Relaxed surfaces of CaPd4Sn2 (P42/mnm)

Miller indices refer to the conventional cell with roughly a = 8.1 Å, c = 4.1 Å. A slab's termination, or an adsorbate's site, needn't be the most stable one. Unless it was free, the lattice is the bulk crystal's, which may come from another functional.

A (211) slab (8 Ca, 32 Pd and 16 Sn atoms), relaxed in RPBE with the first 26 atoms held:
56
Lattice="9.2579 0 0 -3.9327 11.1738 0 0 0 25.2029" pbc="T T F"
Sn 2.724 4.506 10.435
Pd 1.756 10.825 10.465
Sn 7.353 4.166 10.748
Pd 0.333 5.674 10.938
Ca 0.696 2.112 11.209
Pd 6.83 6.778 11.24
Ca 3.359 7.699 11.209
Pd -0.112 8.62 11.178
Pd -2.873 9.723 11.481
Sn 3.297 0.058 11.67
Pd 4.961 4.572 11.954
Sn 3.993 10.892 11.984
Pd 6.483 2.006 12.124
Pd 2.201 4.784 13.078
Pd 3.723 2.218 13.249
Sn 0.758 7.072 13.219
Sn 5.387 6.732 13.532
Pd -1.634 8.241 13.722
Pd 1.854 0.012 13.963
Ca -1.27 4.678 13.994
Pd 4.864 9.344 14.025
Ca 1.393 10.265 13.994
Pd 8.352 1.116 14.265
Sn 1.331 2.624 14.455
Pd 2.995 7.139 14.738
Sn 5.96 2.284 14.768
Sn 4.905 2.09 7.598
Sn -0.102 1.643 7.689
Pd 2.271 10.913 7.721
Pd 3.704 8.164 8.236
Pd 2.304 2.858 8.281
Ca 5.191 5.349 8.44
Pd 1.873 6.069 8.508
Ca -1.238 11.03 8.515
Pd -0.239 4.126 8.665
Sn 1.118 8.686 8.699
Pd -0.927 6.945 8.807
Sn 6.157 8.417 9.129
Pd 7.005 1.967 9.285
Pd 4.69 10.717 9.308
Pd 4.211 2.228 10.313
Pd 4.473 4.562 14.89
Pd 1.679 4.823 15.918
Pd 0.061 7.247 15.895
Sn -1.406 9.547 16.074
Pd -3.58 11.019 16.396
Pd -0.335 2.664 16.538
Sn 3.634 9.278 16.504
Pd 6.811 0.721 16.694
Ca 5.989 6.934 16.687
Ca 3.493 1.441 16.763
Pd 6.38 3.933 16.922
Pd 1.047 9.8 16.967
Sn -0.472 5.147 17.514
Pd 2.481 7.051 17.482
Sn 3.779 4.7 17.605

A (211) slab with O added as an adsorbate (8 Ca, 1 O, 32 Pd and 16 Sn atoms), relaxed in RPBE with the first 28 atoms held:
57
Lattice="9.2579 0 0 -3.9327 11.1738 0 0 0 25.2029" pbc="T T F"
Sn 4.905 2.09 6.348
Sn -0.102 1.643 6.439
Pd 2.271 10.913 6.471
Pd 2.304 2.858 7.031
Pd 3.704 8.164 6.986
Ca 5.191 5.349 7.19
Pd 1.873 6.069 7.258
Ca -1.238 11.03 7.265
Pd -0.239 4.126 7.415
Sn 1.118 8.686 7.449
Pd -0.927 6.945 7.557
Sn 6.157 8.417 7.879
Pd 7.005 1.967 8.035
Pd 4.69 10.717 8.058
Pd 4.211 2.228 9.063
Sn 2.724 4.506 9.185
Pd 1.756 10.825 9.215
Sn 7.353 4.166 9.498
Pd 0.333 5.674 9.688
Pd -0.112 8.62 9.928
Ca 0.696 2.112 9.959
Pd 6.83 6.778 9.99
Ca 3.359 7.699 9.959
Pd -2.873 9.723 10.231
Sn 3.297 0.058 10.42
Pd 4.961 4.572 10.704
Sn 3.993 10.892 10.734
Pd 6.483 2.006 10.874
Pd 2.156 4.725 11.796
Pd 3.745 2.216 11.971
Sn 0.767 7.093 11.979
Sn 5.375 6.741 12.261
Pd -1.65 8.272 12.467
Pd 1.794 0.012 12.611
Ca -1.126 4.634 12.829
Pd 4.843 9.374 12.829
Pd 8.412 1.282 12.859
Ca 1.525 10.269 12.884
Sn 1.582 2.525 13.498
Pd 3.003 7.271 13.476
Sn 5.951 2.374 13.562
Pd 4.409 4.586 13.63
Pd 1.673 4.966 14.548
Pd 0.026 7.391 14.605
Sn -1.334 9.769 14.773
Pd -3.585 11.117 15.071
Pd -0.409 2.786 15.224
Pd 6.863 0.692 15.352
Ca 6.173 7.098 15.352
Sn 3.704 9.263 15.379
Pd 6.484 4.204 15.582
Pd 1.104 9.746 15.791
Ca 3.844 1.457 16.211
Sn -0.308 5.288 16.297
Pd 2.26 7.07 16.28
Sn 3.873 4.93 16.361
O 3.587 3.212 17.29

A (211) slab with O added as an adsorbate (8 Ca, 1 O, 32 Pd and 16 Sn atoms), relaxed in RPBE with the first 28 atoms held:
57
Lattice="9.2579 0 0 -3.9327 11.1738 0 0 0 25.2029" pbc="T T F"
Sn 4.905 2.09 6.348
Sn -0.102 1.643 6.439
Pd 2.271 10.913 6.471
Pd 2.304 2.858 7.031
Pd 3.704 8.164 6.986
Ca 5.191 5.349 7.19
Pd 1.873 6.069 7.258
Ca -1.238 11.03 7.265
Pd -0.239 4.126 7.415
Sn 1.118 8.686 7.449
Pd -0.927 6.945 7.557
Sn 6.157 8.417 7.879
Pd 7.005 1.967 8.035
Pd 4.69 10.717 8.058
Pd 4.211 2.228 9.063
Sn 2.724 4.506 9.185
Pd 1.756 10.825 9.215
Sn 7.353 4.166 9.498
Pd 0.333 5.674 9.688
Pd -0.112 8.62 9.928
Ca 0.696 2.112 9.959
Pd 6.83 6.778 9.99
Ca 3.359 7.699 9.959
Pd -2.873 9.723 10.231
Sn 3.297 0.058 10.42
Pd 4.961 4.572 10.704
Sn 3.993 10.892 10.734
Pd 6.483 2.006 10.874
Pd 2.189 4.747 11.746
Pd 3.646 2.25 11.989
Sn 0.743 7.061 12.002
Sn 5.405 6.782 12.249
Pd -1.634 8.319 12.442
Pd 1.79 0.046 12.647
Ca -1.132 4.51 12.787
Pd 4.826 9.376 12.833
Pd 8.382 1.219 12.866
Ca 1.53 10.211 12.871
Pd 4.426 4.609 13.535
Pd 3.008 7.231 13.477
Sn 5.871 2.313 13.565
Sn 1.913 2.331 14.112
Pd 1.521 4.959 14.367
Pd -0.127 7.297 14.617
Sn -1.368 9.729 14.805
Pd -3.623 11.045 15.069
Pd -0.519 2.718 15.152
Pd 6.873 0.542 15.252
Ca 6.095 6.917 15.379
Sn 3.707 9.11 15.433
Pd 6.338 4.013 15.675
Pd 1.099 9.544 15.754
O 2.987 2.508 16.021
Sn 3.651 4.563 16.148
Sn -0.381 5.178 16.279
Pd 2.184 6.86 16.253
Ca 4.455 1.119 16.668

A (211) slab (8 Ca, 32 Pd and 16 Sn atoms), relaxed in RPBE with the first 28 atoms held:
56
Lattice="9.2579 0 0 -3.9327 11.1738 0 0 0 25.2029" pbc="T T F"
Sn 4.905 2.09 6.348
Sn -0.102 1.643 6.439
Pd 2.271 10.913 6.471
Pd 2.304 2.858 7.031
Pd 3.704 8.164 6.986
Ca 5.191 5.349 7.19
Pd 1.873 6.069 7.258
Ca -1.238 11.03 7.265
Pd -0.239 4.126 7.415
Sn 1.118 8.686 7.449
Pd -0.927 6.945 7.557
Sn 6.157 8.417 7.879
Pd 7.005 1.967 8.035
Pd 4.69 10.717 8.058
Pd 4.211 2.228 9.063
Sn 2.724 4.506 9.185
Pd 1.756 10.825 9.215
Sn 7.353 4.166 9.498
Pd 0.333 5.674 9.688
Pd -0.112 8.62 9.928
Ca 0.696 2.112 9.959
Pd 6.83 6.778 9.99
Ca 3.359 7.699 9.959
Pd -2.873 9.723 10.231
Sn 3.297 0.058 10.42
Pd 4.961 4.572 10.704
Sn 3.993 10.892 10.734
Pd 6.483 2.006 10.874
Pd 2.168 4.744 11.821
Pd 3.758 2.206 12
Sn 0.783 7.101 11.984
Sn 5.367 6.754 12.246
Pd -1.635 8.23 12.468
Pd -2.048 11.153 12.679
Ca -1.142 4.681 12.812
Pd 4.874 9.388 12.831
Pd 8.416 1.237 12.863
Ca 1.486 10.268 12.88
Sn 1.512 2.544 13.398
Sn 6.001 2.396 13.515
Pd 3.012 7.263 13.467
Pd 4.436 4.61 13.634
Pd 1.66 4.892 14.649
Pd 0.05 7.294 14.653
Sn -1.386 9.604 14.83
Pd -3.545 11.128 15.095
Pd -0.418 2.748 15.22
Pd 6.822 0.745 15.385
Ca 5.999 6.971 15.391
Sn 3.713 9.335 15.354
Ca 3.777 1.411 15.71
Pd 6.351 4.01 15.701
Pd 1.082 9.771 15.779
Pd 2.48 7.102 16.216
Sn -0.468 5.205 16.291
Sn 3.753 4.745 16.351
